Relaxed structures: LaIrSbO

Films of LaIrSbO were cut with (100) or (101) faces. Each has the bulk's composition, and bare surfaces. Indices refer to the conventional cell of the ordered crystal (P4/nmm). The in-plane lattice was held at the bulk's, and all atoms relaxed.

LaIrSbO (P4/nmm), relaxed in r2SCAN+D3(BJ)-ATM:
{"group": "P4/nmm", "origin": 2, "cell": {"a": 4.213, "c": 8.94}, "sites": [["Ir", "2a", 0.25, 0.75, 0], ["La", "2c", 0.25, 0.25, 0.6289], ["O", "2b", 0.25, 0.75, 0.5], ["Sb", "2c", 0.25, 0.25, 0.1704]]}

The (100) surface of LaIrSbO (P4/nmm), 8.4 Å film, relaxed in r2SCAN+D3(BJ)-ATM:
16
Lattice="4.213 0 0 0 8.9401 0 0 0 19.2924" pbc="T T F"
Sb 0 0.975 6.103
O 2.106 4.868 6.54
La 0 5.901 6.555
Ir 2.106 8.65 6.689
La 2.106 3.463 8.363
O 0 4.581 8.531
Ir 0 8.796 8.561
Sb 2.106 7.337 8.885
Sb 0 1.603 10.408
Ir 2.106 0.144 10.732
O 2.106 4.359 10.761
La 0 5.477 10.929
Ir 0 0.291 12.603
La 2.106 3.039 12.738
O 0 4.072 12.753
Sb 2.106 7.965 13.189

The (101) surface of LaIrSbO (P4/nmm), 7.6 Å film, relaxed in r2SCAN:
16
Lattice="9.9608 0 0 0 4.2212 0 0 0 20.0015" pbc="T T F"
Sb 8.792 0 6.453
O 3.886 0 7.073
La 4.784 2.111 7.454
Ir 9.538 2.111 7.619
La 1.959 0 8.501
O 3.128 2.111 8.984
Ir 8.354 0 9.134
Sb 5.894 0 9.842
Sb 9.424 2.111 10.16
Ir 6.963 2.111 10.867
O 2.229 0 11.017
La 3.398 2.111 11.5
Ir 5.78 0 12.383
La 0.573 0 12.547
O 1.471 2.111 12.928
Sb 6.526 2.111 13.549

The (101) surface of LaIrSbO (P4/nmm), 7.6 Å film, relaxed in PBEsol:
16
Lattice="9.756 0 0 0 4.1949 0 0 0 20.0015" pbc="T T F"
Sb 8.509 0 6.433
O 3.882 0 7.129
La 4.784 2.097 7.517
Ir 9.302 2.097 7.576
La 1.946 0 8.506
O 3.071 2.097 8.996
Ir 8.158 0 9.118
Sb 5.719 0 9.892
Sb 9.284 2.097 10.11
Ir 6.845 2.097 10.883
O 2.175 0 11.006
La 3.301 2.097 11.496
Ir 5.701 0 12.425
La 0.463 0 12.484
O 1.365 2.097 12.872
Sb 6.494 2.097 13.569

The (101) surface of LaIrSbO (P4/nmm), 7.6 Å film, relaxed in r2SCAN+D3(BJ)-ATM:
16
Lattice="9.8831 0 0 0 4.213 0 0 0 20.0015" pbc="T T F"
Sb 8.659 0 6.442
O 3.893 0 7.083
La 4.8 2.106 7.469
Ir 9.432 2.106 7.591
La 1.96 0 8.495
O 3.109 2.106 8.983
Ir 8.274 0 9.128
Sb 5.828 0 9.874
Sb 9.371 2.106 10.127
Ir 6.924 2.106 10.874
O 2.206 0 11.019
La 3.355 2.106 11.506
Ir 5.766 0 12.41
La 0.515 0 12.533
O 1.422 2.106 12.919
Sb 6.539 2.106 13.559
